Relaxed surfaces of HfV2O6 (C2/m)

Miller indices refer to the conventional cell with roughly a = 10.5 Å, b = 3.4 Å, c = 7.2 Å, beta = 96.2°. A slab's termination, or an adsorbate's site, needn't be the most stable one. Unless it was free, the lattice is the bulk crystal's, which may come from another functional.

A (001) slab with H2O added as an adsorbate (2 H, 6 Hf, 37 O and 12 V atoms), relaxed in r2SCAN+U with the first 18 atoms held:
57
Lattice="-5.0778 5.1648 0 -5.0778 -5.1648 0 0 0 27.6142" pbc="T T F"
O -6.79 -1.923 6.18
O -3.405 -1.924 6.18
O -5.098 3.241 6.179
V -5.182 -2.241 6.816
V -6.875 2.924 6.816
V -3.49 2.925 6.816
O -5.07 -3.779 7.557
O -6.762 1.386 7.556
O -3.377 1.387 7.557
O -8.473 -0.969 8.166
O -5.088 -0.97 8.166
O -1.703 -0.969 8.166
Hf -5.088 -5.151 9.043
Hf -6.781 0.014 9.042
Hf -3.396 0.014 9.043
O -8.469 0.902 9.914
O -5.085 0.902 9.914
O -1.699 0.902 9.914
O -6.767 -1.482 10.509
O -3.395 -1.486 10.521
O -5.094 3.684 10.507
V -6.771 -2.944 11.313
V -3.394 -2.946 11.327
V -5.09 2.222 11.31
O -5.079 -3.592 11.883
O -6.783 1.579 11.878
O -3.392 1.598 11.858
O -6.779 -2.516 13.229
O -5.084 2.651 13.221
O -3.391 -2.507 13.275
V -5.094 -3.159 13.809
V -6.765 2.011 13.803
V -3.395 2.039 13.784
O -6.785 0.564 14.633
O -3.389 0.562 14.564
O -5.081 -4.592 14.664
O -5.138 -1.809 15.159
O -6.712 3.345 15.177
O -3.405 3.347 15.204
Hf -3.382 -0.99 15.943
Hf -6.8 -0.93 16.107
Hf -5.057 4.245 16.151
O -5.043 -0.001 16.937
O -8.444 0.019 17.022
O -1.754 -0.016 16.96
O -3.443 -2.432 17.36
O -6.822 -2.357 17.559
O -5.07 2.822 17.595
V -4.975 1.249 18.281
V -1.628 1.27 18.292
V -8.371 1.376 18.378
O -5.113 -4.223 18.921
O -6.712 0.963 18.935
O -3.391 0.864 18.991
H -3.366 -1.379 19.65
O -3.242 -2.27 20.016
H -2.348 -2.279 20.375

A (001) slab (6 Hf, 36 O and 12 V atoms), relaxed in r2SCAN+U with the first 18 atoms held:
54
Lattice="-5.0778 5.1648 0 -5.0778 -5.1648 0 0 0 27.6142" pbc="T T F"
O -6.79 -1.923 6.18
O -3.405 -1.924 6.18
O -5.098 3.241 6.179
V -5.182 -2.241 6.816
V -6.875 2.924 6.816
V -3.49 2.925 6.816
O -5.07 -3.779 7.557
O -6.762 1.386 7.556
O -3.377 1.387 7.557
O -8.473 -0.969 8.166
O -5.088 -0.97 8.166
O -1.703 -0.969 8.166
Hf -5.088 -5.151 9.043
Hf -6.781 0.014 9.042
Hf -3.396 0.014 9.043
O -8.469 0.902 9.914
O -5.085 0.902 9.914
O -1.699 0.902 9.914
O -6.778 -1.482 10.513
O -3.393 -1.482 10.514
O -5.086 3.683 10.514
V -6.777 -2.944 11.316
V -3.392 -2.945 11.317
V -5.086 2.22 11.317
O -5.085 -3.584 11.87
O -6.778 1.581 11.87
O -3.392 1.582 11.87
O -6.777 -2.521 13.242
O -3.392 -2.522 13.244
O -5.085 2.642 13.242
V -5.085 -3.16 13.797
V -6.777 2.004 13.797
V -3.392 2.006 13.796
O -5.087 -4.62 14.602
O -6.774 0.542 14.6
O -3.392 0.542 14.598
O -5.086 -1.84 15.199
O -6.778 3.324 15.198
O -3.393 3.325 15.197
Hf -6.774 -0.955 16.073
Hf -3.388 -0.953 16.066
Hf -5.082 4.209 16.073
O -8.468 0.029 16.948
O -1.698 0.026 16.949
O -5.08 0.027 16.95
O -6.794 -2.329 17.553
O -3.408 -2.328 17.553
O -5.101 2.835 17.553
V -8.376 1.301 18.297
V -4.991 1.298 18.3
V -1.607 1.298 18.299
O -5.075 -4.182 18.932
O -6.768 0.982 18.935
O -3.382 0.984 18.936

A (001) slab with NH3 added as an adsorbate (3 H, 6 Hf, 1 N, 36 O and 12 V atoms), relaxed in r2SCAN+U with the first 18 atoms held:
58
Lattice="-5.0778 5.1648 0 -5.0778 -5.1648 0 0 0 27.6142" pbc="T T F"
O -6.79 -1.923 6.18
O -3.405 -1.924 6.18
O -5.098 3.241 6.179
V -5.182 -2.241 6.816
V -6.875 2.924 6.816
V -3.49 2.925 6.816
O -5.07 -3.779 7.557
O -6.762 1.386 7.556
O -3.377 1.387 7.557
O -8.473 -0.969 8.166
O -5.088 -0.97 8.166
O -1.703 -0.969 8.166
Hf -5.088 -5.151 9.043
Hf -6.781 0.014 9.042
Hf -3.396 0.014 9.043
O -8.469 0.902 9.914
O -5.085 0.902 9.914
O -1.699 0.902 9.914
O -6.759 -1.48 10.51
O -3.396 -1.486 10.526
O -5.101 3.686 10.507
V -6.765 -2.943 11.311
V -3.394 -2.949 11.33
V -5.095 2.223 11.308
O -5.077 -3.605 11.878
O -6.785 1.571 11.876
O -3.392 1.614 11.85
O -6.775 -2.524 13.228
O -5.087 2.646 13.221
O -3.392 -2.523 13.286
V -5.095 -3.192 13.811
V -6.765 1.987 13.806
V -3.394 2.044 13.773
O -3.394 0.541 14.522
O -6.775 0.54 14.632
O -5.086 -4.626 14.65
O -5.135 -1.858 15.185
O -6.721 3.313 15.185
O -3.395 3.333 15.203
Hf -3.387 -0.977 15.885
Hf -6.799 -0.955 16.127
Hf -5.061 4.202 16.181
O -5.009 -0.02 16.915
O -1.789 -0.019 16.93
O -8.447 0.014 17.031
O -3.408 -2.431 17.4
O -6.829 -2.334 17.588
O -5.06 2.832 17.595
V -5.03 1.208 18.282
V -1.689 1.247 18.269
V -8.44 1.389 18.359
O -5.16 -4.25 18.905
O -6.681 0.946 18.92
O -3.395 0.946 19.02
H -3.367 -1.534 19.859
N -3.356 -2.508 20.157
H -4.164 -2.662 20.748
H -7.59 2.502 20.695

A (001) slab with NH3 added as an adsorbate (3 H, 6 Hf, 1 N, 36 O and 12 V atoms), relaxed in r2SCAN+U with the first 18 atoms held:
58
Lattice="-5.0778 5.1648 0 -5.0778 -5.1648 0 0 0 27.6142" pbc="T T F"
O -6.79 -1.923 6.18
O -3.405 -1.924 6.18
O -5.098 3.241 6.179
V -5.182 -2.241 6.816
V -6.875 2.924 6.816
V -3.49 2.925 6.816
O -5.07 -3.779 7.557
O -6.762 1.386 7.556
O -3.377 1.387 7.557
O -8.473 -0.969 8.166
O -5.088 -0.97 8.166
O -1.703 -0.969 8.166
Hf -5.088 -5.151 9.043
Hf -6.781 0.014 9.042
Hf -3.396 0.014 9.043
O -8.469 0.902 9.914
O -5.085 0.902 9.914
O -1.699 0.902 9.914
O -6.773 -1.477 10.524
O -3.396 -1.476 10.528
O -5.088 3.69 10.517
V -3.394 -2.95 11.315
V -6.772 -2.943 11.319
V -5.088 2.221 11.309
O -6.776 1.568 11.846
O -5.091 -3.6 11.857
O -3.387 1.595 11.858
O -3.39 -2.603 13.248
O -5.093 2.599 13.236
O -6.771 -2.542 13.281
V -5.08 -3.251 13.796
V -6.772 1.922 13.788
V -3.402 1.972 13.786
O -5.138 -4.74 14.539
O -6.738 0.414 14.495
O -3.377 0.472 14.552
O -5.006 -1.992 15.245
O -6.803 3.218 15.237
O -3.445 3.226 15.203
Hf -6.765 -1.105 15.977
Hf -3.353 -0.919 16.027
Hf -5.123 4.204 16.132
O -8.399 0.043 16.779
O -5.16 -0.017 16.831
O -1.705 -0.037 16.983
O -6.805 -2.417 17.532
O -5.093 2.814 17.582
O -3.385 -2.161 17.795
V -5.07 1.213 18.218
V -8.393 1.149 18.253
V -1.694 1.327 18.487
H -3.393 -1.57 18.566
O -4.913 -4.298 18.828
O -3.533 0.723 18.84
O -6.789 0.921 18.954
N -6.792 -3.374 20.294
H -5.962 -3.39 20.869
H -2.558 1.781 20.85

A (001) slab with NH3 added as an adsorbate (3 H, 6 Hf, 1 N, 36 O and 12 V atoms), relaxed in r2SCAN+U with the first 18 atoms held:
58
Lattice="-5.0778 5.1648 0 -5.0778 -5.1648 0 0 0 27.6142" pbc="T T F"
O -6.79 -1.923 6.18
O -3.405 -1.924 6.18
O -5.098 3.241 6.179
V -5.182 -2.241 6.816
V -6.875 2.924 6.816
V -3.49 2.925 6.816
O -5.07 -3.779 7.557
O -6.762 1.386 7.556
O -3.377 1.387 7.557
O -8.473 -0.969 8.166
O -5.088 -0.97 8.166
O -1.703 -0.969 8.166
Hf -5.088 -5.151 9.043
Hf -6.781 0.014 9.042
Hf -3.396 0.014 9.043
O -8.469 0.902 9.914
O -5.085 0.902 9.914
O -1.699 0.902 9.914
O -6.775 -1.483 10.512
O -3.395 -1.484 10.517
O -5.086 3.683 10.509
V -6.776 -2.945 11.316
V -3.394 -2.943 11.325
V -5.085 2.219 11.309
O -5.08 -3.576 11.885
O -6.785 1.585 11.873
O -3.39 1.574 11.859
O -6.784 -2.517 13.238
O -5.081 2.636 13.216
O -3.389 -2.492 13.274
V -5.093 -3.136 13.81
V -6.763 2.018 13.796
V -3.398 2.004 13.787
O -5.072 -4.586 14.645
O -6.794 0.563 14.617
O -3.389 0.554 14.592
O -5.137 -1.812 15.187
O -6.693 3.344 15.176
O -3.425 3.344 15.189
Hf -3.346 -1.068 15.989
Hf -6.868 -0.942 16.06
Hf -5.045 4.31 16.146
O -5.068 0.073 16.914
O -8.447 -0.001 17.025
O -1.741 0.013 16.964
O -3.395 -2.359 17.44
O -5.06 2.788 17.542
O -6.808 -2.315 17.574
V -5.034 1.239 18.211
V -1.672 1.306 18.296
V -8.437 1.384 18.521
O -5.2 -4.208 19.007
O -6.519 0.999 19.031
O -3.489 0.975 18.991
H -3.416 -1.421 19.759
N -3.335 -2.344 20.182
H -2.464 -2.368 20.699
H -4.099 -2.449 20.838

A (001) slab (6 Hf, 36 O and 12 V atoms), relaxed in r2SCAN+U with the first 18 atoms held:
54
Lattice="-5.0778 5.1648 0 -5.0778 -5.1648 0 0 0 27.6142" pbc="T T F"
O -6.79 -1.923 6.18
O -3.405 -1.924 6.18
O -5.098 3.241 6.179
V -5.182 -2.241 6.816
V -6.875 2.924 6.816
V -3.49 2.925 6.816
O -5.07 -3.779 7.557
O -6.762 1.386 7.556
O -3.377 1.387 7.557
O -8.473 -0.969 8.166
O -5.088 -0.97 8.166
O -1.703 -0.969 8.166
Hf -5.088 -5.151 9.043
Hf -6.781 0.014 9.042
Hf -3.396 0.014 9.043
O -8.469 0.902 9.914
O -5.085 0.902 9.914
O -1.699 0.902 9.914
O -6.779 -1.483 10.514
O -3.393 -1.483 10.512
O -5.085 3.683 10.512
V -6.778 -2.945 11.318
V -3.392 -2.942 11.318
V -5.084 2.219 11.314
O -5.084 -3.574 11.877
O -6.781 1.583 11.87
O -3.39 1.573 11.867
O -6.78 -2.514 13.249
O -3.39 -2.499 13.249
O -5.085 2.635 13.229
V -5.083 -3.137 13.801
V -6.773 2.017 13.795
V -3.398 1.997 13.794
O -5.071 -4.598 14.614
O -6.79 0.558 14.605
O -3.39 0.554 14.614
O -5.092 -1.829 15.209
O -6.742 3.341 15.191
O -3.422 3.344 15.178
Hf -6.838 -0.972 16.036
Hf -3.35 -1.019 16.069
Hf -5.068 4.291 16.108
O -5.09 0.083 16.916
O -8.447 0.004 16.987
O -1.711 0.043 16.963
O -5.078 2.797 17.505
O -6.806 -2.306 17.555
O -3.378 -2.275 17.576
V -5.054 1.265 18.214
V -1.659 1.326 18.321
V -8.43 1.326 18.399
O -5.158 -4.161 18.98
O -6.563 1.043 19.009
O -3.5 1.043 18.954
